Relaxed surfaces of KBa7In4Nb4O24 (P-43m)

Miller indices refer to the conventional cell with roughly a = 8.3 Å. A slab's termination, or an adsorbate's site, needn't be the most stable one. Unless it was free, the lattice is the bulk crystal's, which may come from another functional.

A (100) slab (14 Ba, 8 In, 2 K, 8 Nb and 48 O atoms), relaxed in r2SCAN with the first 40 atoms held:
80
Lattice="8.3028 0 0 0 8.3028 0 0 0 30.4332" pbc="T T F"
O 2.105 0.09 12.035
O 0.09 2.105 12.035
O 8.212 6.198 12.035
O 6.198 8.212 12.035
Nb 2.063 2.063 12.078
O 4.07 2.08 12.061
In 6.238 2.065 12.075
O 2.08 4.07 12.061
O 6.223 4.233 12.061
In 2.065 6.238 12.075
O 4.233 6.223 12.061
Nb 6.24 6.24 12.078
O 2.105 2.105 14.05
O 6.198 6.198 14.05
K 0 0 14.14
Ba 4.151 0 14.14
Ba 0 4.151 14.14
Ba 4.151 4.151 14.14
O 6.198 2.105 14.23
O 2.105 6.198 14.23
O 6.198 0.09 16.245
In 2.065 2.065 16.205
O 4.233 2.08 16.22
Nb 6.24 2.063 16.203
O 8.212 2.105 16.245
O 6.223 4.07 16.22
O 2.08 4.233 16.22
O 0.09 6.198 16.245
Nb 2.063 6.24 16.203
O 4.07 6.223 16.22
In 6.238 6.238 16.205
O 2.105 8.212 16.245
O 6.223 2.08 18.21
O 2.08 6.223 18.21
Ba 0 0 18.292
Ba 4.151 0 18.292
Ba 0 4.151 18.292
Ba 4.151 4.151 18.292
O 2.08 2.08 18.373
O 6.223 6.223 18.373
O 6.23 0.108 7.895
In 2.078 2.078 7.923
O 4.262 2.074 7.89
O 8.195 2.073 7.895
O 6.229 4.041 7.89
O 2.074 4.262 7.89
O 0.108 6.23 7.895
O 4.041 6.229 7.89
In 6.225 6.225 7.923
O 2.073 8.195 7.895
Nb 6.227 2.076 8.033
Nb 2.076 6.227 8.033
O 6.228 2.075 9.899
O 2.075 6.228 9.899
Ba 0 0 9.97
Ba 4.151 0 9.966
O 2.083 2.083 10.045
Ba 0 4.151 9.966
Ba 4.151 4.151 9.986
O 6.219 6.219 10.045
O 4.065 2.071 20.342
O 2.071 4.065 20.342
O 6.232 4.238 20.342
O 4.238 6.232 20.342
O 2.112 0.084 20.381
O 0.084 2.112 20.381
Nb 2.058 2.058 20.428
In 6.231 2.072 20.394
In 2.072 6.231 20.394
Nb 6.245 6.245 20.428
O 8.219 6.191 20.381
O 6.191 8.219 20.381
K 0 0 22.337
Ba 4.151 0 22.287
O 2.148 2.148 22.348
Ba 0 4.151 22.287
Ba 4.151 4.151 22.294
O 6.155 6.155 22.348
O 6.088 2.214 22.517
O 2.214 6.088 22.517

A (100) slab (14 Ba, 8 In, 2 K, 8 Nb and 48 O atoms), relaxed in r2SCAN with the first 40 atoms held:
80
Lattice="8.3028 0 0 0 8.3028 0 0 0 30.4407" pbc="T T F"
O 2.105 2.105 12.043
O 6.198 6.198 12.043
K 0 0 12.133
Ba 4.151 0 12.133
Ba 0 4.151 12.133
Ba 4.151 4.151 12.133
O 6.198 2.105 12.223
O 2.105 6.198 12.223
O 6.198 0.09 14.238
In 2.065 2.065 14.198
O 4.233 2.08 14.213
Nb 6.24 2.063 14.196
O 8.212 2.105 14.238
O 6.223 4.07 14.213
O 2.08 4.233 14.213
O 0.09 6.198 14.238
Nb 2.063 6.24 14.196
O 4.07 6.223 14.213
In 6.238 6.238 14.198
O 2.105 8.212 14.238
O 6.223 2.08 16.203
O 2.08 6.223 16.203
Ba 0 0 16.284
Ba 4.151 0 16.284
Ba 0 4.151 16.284
Ba 4.151 4.151 16.284
O 2.08 2.08 16.366
O 6.223 6.223 16.366
O 2.105 0.09 18.331
O 0.09 2.105 18.331
O 8.212 6.198 18.331
O 6.198 8.212 18.331
Nb 2.063 2.063 18.373
O 4.07 2.08 18.356
In 6.238 2.065 18.371
O 2.08 4.07 18.356
O 6.223 4.233 18.356
In 2.065 6.238 18.371
O 4.233 6.223 18.356
Nb 6.24 6.24 18.373
O 6.242 2.06 7.904
O 2.06 6.242 7.904
Ba 4.151 0 8.136
O 2.087 2.087 8.069
Ba 0 4.151 8.136
O 6.216 6.216 8.069
Ba 0 0 8.167
Ba 4.151 4.151 8.158
O 2.108 0.091 10.017
O 0.091 2.108 10.017
Nb 2.066 2.066 10.044
O 4.073 2.082 10.034
O 2.082 4.073 10.034
O 6.221 4.229 10.034
O 4.229 6.221 10.034
Nb 6.237 6.237 10.044
O 8.211 6.194 10.017
O 6.194 8.211 10.017
In 6.238 2.064 10.054
In 2.064 6.238 10.054
O 2.102 2.102 20.368
O 6.201 6.201 20.368
K 0 0 20.458
Ba 4.151 0 20.462
O 6.219 2.084 20.528
Ba 0 4.151 20.462
Ba 4.151 4.151 20.469
O 2.084 6.219 20.528
Nb 6.247 2.056 22.386
Nb 2.056 6.247 22.386
In 2.061 2.061 22.493
O 4.257 2.083 22.53
O 6.22 4.046 22.53
O 2.083 4.257 22.53
O 4.046 6.22 22.53
In 6.242 6.242 22.493
O 6.192 0.115 22.578
O 8.188 2.111 22.578
O 0.115 6.192 22.578
O 2.111 8.188 22.578

A (310) slab (28 Ba, 16 In, 4 K, 16 Nb and 96 O atoms), relaxed in r2SCAN with the first 71 atoms held:
160
Lattice="8.3028 0 0 0 26.2556 0 0 0 26.2792" pbc="T T F"
In 2.065 1.319 11.146
Nb 6.24 1.321 11.143
O 4.233 1.31 11.165
O 8.212 1.294 11.197
Ba 0 7.877 11.16
Ba 4.151 7.877 11.16
In 2.065 14.434 11.173
O 4.233 14.443 11.155
Nb 6.24 14.432 11.176
K 0 21.005 11.16
Ba 4.151 21.005 11.16
O 2.08 5.885 11.737
O 2.105 18.979 11.74
O 2.105 12.377 11.817
O 6.198 12.548 11.76
O 2.08 25.523 11.846
O 6.223 25.678 11.794
O 6.223 5.937 11.892
O 6.198 19.036 11.911
Ba 0 3.938 12.473
Ba 4.151 3.938 12.473
O 0.09 10.465 12.454
Nb 2.063 10.519 12.481
O 4.07 10.497 12.47
In 6.238 10.516 12.479
Ba 0 17.066 12.473
Ba 4.151 17.066 12.473
Nb 2.063 23.613 12.464
O 4.07 23.635 12.475
In 6.238 23.617 12.466
O 0.09 23.667 12.491
O 6.198 15.096 13.034
O 6.223 1.94 13.053
O 2.08 8.609 13.099
O 2.105 21.756 13.128
O 2.08 1.991 13.208
O 6.223 8.454 13.151
O 2.105 15.153 13.205
O 6.198 21.584 13.185
O 8.212 6.582 13.748
Ba 0 0 13.785
Ba 4.151 0 13.785
In 2.065 6.557 13.799
O 4.233 6.566 13.78
Nb 6.24 6.556 13.802
K 0 13.128 13.785
Ba 4.151 13.128 13.785
In 2.065 19.698 13.772
O 4.233 19.689 13.79
Nb 6.24 19.7 13.769
O 8.212 19.673 13.822
O 2.105 4.5 14.443
O 6.198 4.671 14.386
O 2.105 11.102 14.365
O 6.223 17.801 14.42
O 2.08 24.264 14.363
O 6.198 11.16 14.537
O 2.08 17.646 14.471
O 6.223 24.316 14.518
O 0.09 2.589 15.08
Nb 2.063 2.642 15.106
O 4.07 2.621 15.096
In 6.238 2.639 15.105
Ba 0 9.189 15.098
Ba 4.151 9.189 15.098
Nb 2.063 15.737 15.09
In 6.238 15.74 15.091
O 0.09 15.79 15.117
O 4.07 15.758 15.101
Ba 0 22.317 15.098
Ba 4.151 22.317 15.098
O 6.269 9.7 6.901
O 5.928 23.053 7.107
O 2.104 4.277 8.096
O 2.09 17.344 8.131
O 0.039 22.521 8.441
Nb 6.201 9.089 8.536
O 4.138 9.359 8.649
Nb 6.42 22.231 8.603
K 0.092 2.542 8.652
Ba 3.999 2.552 8.713
In 2.075 9.016 8.667
O 0.033 9.379 8.694
Ba 0.108 15.676 8.712
Ba 4.045 15.688 8.742
In 2.053 22.125 8.693
O 4.048 22.513 8.757
O 6.205 20.403 9.046
O 6.234 7.268 9.088
O 2.062 13.879 9.119
O 2.18 0.625 9.153
O 6.193 0.603 9.344
O 2.104 7.102 9.322
O 6.232 13.793 9.307
O 2.044 20.191 9.265
Nb 2.024 5.189 9.673
Nb 2.061 18.339 9.705
O 4.119 5.118 9.83
O 0.037 18.175 9.807
O 4.112 18.264 9.83
O 0.047 5.194 9.869
In 6.226 5.288 9.893
Ba 4.155 11.895 9.919
Ba 8.299 11.888 9.93
In 6.242 18.456 9.903
Ba 4.165 25.022 9.864
Ba 0.035 25.107 9.902
O 6.23 10.09 10.25
O 6.261 23.175 10.266
O 6.2 3.198 10.404
O 6.2 16.336 10.353
O 2.113 3.403 10.646
O 2.099 9.938 10.57
O 2.089 16.505 10.643
O 2.018 23.086 10.567
O 8.206 14.504 11.146
O 6.23 0.542 15.616
O 6.206 13.681 15.64
O 6.27 7.182 15.666
O 6.207 20.244 15.691
O 2.073 0.711 15.869
O 2.092 13.881 15.928
O 2.079 7.057 15.971
O 2.077 20.114 16.001
In 2.067 11.763 16.347
Ba 0.007 18.304 16.349
Ba 4.147 18.294 16.317
Ba 4.128 5.173 16.39
K 8.295 5.167 16.351
O 4.186 11.953 16.429
In 2.074 24.889 16.36
O 4.198 25.066 16.437
O 8.256 25.064 16.433
O 8.261 11.924 16.487
Nb 6.239 11.861 16.55
Nb 6.235 24.991 16.567
O 2.092 16.427 16.94
O 6.226 23.092 16.938
O 2.134 3.195 16.959
O 6.228 9.972 16.952
O 6.231 16.295 17.149
O 6.151 3.087 17.168
O 2.114 9.786 17.166
O 2.07 22.929 17.169
Ba 4.234 1.37 17.539
Ba 8.173 1.438 17.541
Ba 4.269 14.515 17.539
Ba 8.185 14.494 17.513
O 4.235 7.636 17.559
In 6.218 8.045 17.597
O 8.276 20.838 17.562
O 4.169 20.852 17.598
In 6.229 21.171 17.588
O 8.275 7.824 17.718
Nb 1.921 7.95 17.675
Nb 2.097 21.1 17.718
O 6.215 12.83 18.141
O 6.237 25.958 18.145
O 2.257 7.137 19.209
O 2.046 20.454 19.339

A (110) slab (14 Ba, 8 In, 2 K, 8 Nb and 48 O atoms), relaxed in r2SCAN with the first 32 atoms held:
80
Lattice="8.3028 0 0 0 11.7419 0 0 0 27.4436" pbc="T T F"
K 0 0 12.248
Ba 4.151 0 12.248
Nb 2.063 2.917 12.248
O 4.07 2.941 12.248
In 6.238 2.921 12.248
O 0.09 2.977 12.248
Ba 0 5.871 12.248
Ba 4.151 5.871 12.248
O 0.09 8.765 12.248
Nb 2.063 8.825 12.248
O 4.07 8.801 12.248
In 6.238 8.821 12.248
O 2.105 1.552 13.673
O 2.08 4.348 13.655
O 2.08 7.394 13.655
O 2.105 10.19 13.673
O 6.198 1.425 13.8
O 6.223 4.464 13.771
O 6.223 7.278 13.771
O 6.198 10.317 13.8
O 8.212 5.871 15.142
In 2.065 0 15.169
O 4.233 0 15.189
Nb 6.24 0 15.165
O 8.212 0 15.225
Ba 0 2.935 15.184
Ba 4.151 2.935 15.184
In 2.065 5.871 15.199
O 4.233 5.871 15.178
Nb 6.24 5.871 15.202
Ba 0 8.806 15.184
Ba 4.151 8.806 15.184
O 6.188 1.488 8.038
O 6.235 4.378 8.041
O 6.235 7.364 8.041
O 6.188 10.254 8.038
Nb 6.228 0 9.085
Nb 6.219 5.871 9.076
O 0.021 0 9.155
O 4.072 0 9.23
O 0.046 5.871 9.217
O 4.109 5.871 9.204
Ba 4.345 2.924 9.323
Ba 8.076 2.923 9.332
Ba 4.345 8.818 9.323
Ba 8.076 8.819 9.332
In 2.035 0 9.507
In 2.075 5.871 9.471
O 6.178 1.419 10.708
O 2.088 1.625 10.742
O 6.23 4.476 10.732
O 6.23 7.266 10.732
O 2.088 10.117 10.742
O 6.178 10.323 10.708
O 2.087 4.301 10.779
O 2.087 7.441 10.779
O 6.226 4.492 16.612
O 6.226 7.25 16.612
O 6.23 1.353 16.66
O 2.071 1.535 16.68
O 2.106 4.28 16.676
O 2.106 7.462 16.676
O 2.071 10.207 16.68
O 6.23 10.389 16.66
In 6.221 2.95 17.96
In 6.221 8.792 17.96
Ba 0.189 0 18.113
Ba 3.945 0 18.1
Ba 3.887 5.871 18.144
O 4.206 2.945 18.194
O 8.254 2.872 18.216
K 0.156 5.871 18.17
O 4.206 8.797 18.194
O 8.254 8.87 18.216
Nb 1.997 2.969 18.342
Nb 1.997 8.773 18.342
O 2.095 1.436 19.341
O 2.095 10.306 19.341
O 2.115 4.4 19.425
O 2.115 7.342 19.425

A (210) slab (21 Ba, 12 In, 3 K, 12 Nb and 72 O atoms), relaxed in r2SCAN with the first 48 atoms held:
120
Lattice="8.3028 0 0 0 18.5655 0 0 0 26.9393" pbc="T T F"
O 6.198 2.853 11.547
O 2.105 2.691 11.627
Ba 0 7.426 11.613
Ba 4.151 7.426 11.613
O 2.105 12.161 11.599
Ba 0 16.709 11.613
Ba 4.151 16.709 11.613
O 6.198 12 11.68
O 6.198 5.555 12.448
O 0.09 0.889 12.528
Nb 2.063 0.946 12.547
O 4.07 0.923 12.54
In 6.238 0.942 12.546
In 2.065 10.216 12.527
O 4.233 10.209 12.547
Nb 6.24 10.217 12.524
O 2.08 14.819 12.467
O 2.105 5.636 12.609
O 8.212 10.198 12.581
O 6.223 14.892 12.613
O 6.223 8.429 13.437
O 2.08 17.709 13.43
K 0 3.713 13.47
Ba 4.151 3.713 13.47
O 2.08 8.283 13.51
Ba 0 12.996 13.47
Ba 4.151 12.996 13.47
O 6.223 17.562 13.503
O 2.105 1.79 14.33
O 6.223 11.099 14.327
O 0.09 6.537 14.411
Nb 2.063 6.48 14.392
O 4.07 6.503 14.4
In 6.238 6.484 14.393
In 2.065 15.776 14.412
O 4.233 15.782 14.393
Nb 6.24 15.775 14.416
O 8.212 15.794 14.359
O 6.198 1.871 14.492
O 2.08 11.172 14.473
Ba 0 0 15.326
Ba 4.151 0 15.326
O 2.105 4.735 15.312
Ba 0 9.283 15.326
Ba 4.151 9.283 15.326
O 2.105 13.83 15.341
O 6.198 13.992 15.26
O 6.198 4.574 15.393
O 1.895 8.84 7.187
O 6.548 16.699 7.176
Ba 8.096 14.529 8.028
Ba 0.038 5.386 8.106
O 4.203 17.857 8.652
O 8.232 8.054 8.817
Nb 2.232 8.327 8.838
O 4.193 8.623 8.793
Nb 6.168 17.42 8.764
O 0.008 17.903 8.837
O 1.753 3.541 8.866
O 6.381 12.887 8.869
In 2.09 17.558 8.944
O 6.429 3.686 8.982
In 6.22 8.259 8.982
O 1.939 12.974 8.965
O 2.121 6.54 9.486
Ba 4.212 11.366 9.68
O 1.951 15.703 9.727
Ba 4.133 1.973 9.794
O 6.12 6.383 9.769
K 0.017 11.154 9.815
O 6.271 15.915 9.816
Ba 8.269 1.891 9.886
O 6.202 0.142 10.405
O 2.041 9.406 10.424
Nb 6.173 4.604 10.644
Nb 2.081 13.856 10.598
O 2.161 0.083 10.709
In 2.083 4.627 10.656
O 8.222 4.82 10.703
O 6.214 9.349 10.747
O 4.047 13.95 10.735
In 6.202 13.882 10.701
O 4.215 4.575 10.756
O 0.064 14.027 10.755
O 4.09 11.941 16.15
O 4.22 2.674 16.185
O 8.235 2.811 16.219
O 2.007 7.33 16.223
O 0.092 12.04 16.227
O 6.184 16.678 16.198
In 2.052 2.764 16.303
Nb 6.306 2.827 16.284
Nb 2.014 12.131 16.322
In 6.265 12.142 16.273
O 2.123 16.786 16.335
O 6.26 7.265 16.555
Ba 0.041 5.425 17.12
Ba 4.182 5.543 17.072
O 6.247 1.043 17.163
O 6.231 10.08 17.158
O 2.156 10.265 17.162
Ba 4.083 14.812 17.234
O 2.169 0.841 17.475
K 0.018 14.479 17.803
O 6.032 3.739 17.949
In 2.062 8.419 17.98
O 2.353 12.924 17.982
Nb 1.937 17.509 18.036
In 6.259 17.74 17.972
O 2.372 3.891 18.072
O 4.131 8.159 18.087
O 5.801 13.039 18.113
Nb 6.342 8.543 18.166
O 0.01 17.505 18.219
O 8.288 8.103 18.281
O 4.243 17.862 18.305
Ba 4.136 2.032 18.794
Ba 4.261 11.233 18.904
O 2.345 16.124 19.094
O 5.956 9.141 19.799
